Relaxed crystal structures

Al2B3O6N (R3m), relaxed in r2SCAN:
{"group": "R3m", "cell": {"a": 5.168, "c": 13.147}, "sites": [["N", "3a", 0, 0, 0], ["Al", "3a", 0, 0, 0.1348], ["Al", "3a", 0, 0, 0.7597], ["B", "9b", 0.1668, 0.8332, 0.9629], ["O", "9b", 0.4909, 0.5091, 0.0018], ["O", "9b", 0.8267, 0.1733, 0.1856]]}

AlB3O6 (C2), relaxed in r2SCAN:
{"group": "C2", "cell": {"a": 6.03, "b": 6.01, "c": 5.853, "beta": 91.98}, "sites": [["Al", "2b", 0, 0.984, 0.5], ["B", "2a", 0, 0.0244, 0], ["B", "4c", 0.7159, 0.221, 0.2237], ["O", "4c", 0.8064, 0.1553, 0.0297], ["O", "4c", 0.5448, 0.3815, 0.2104], ["O", "4c", 0.7686, 0.158, 0.4399]]}
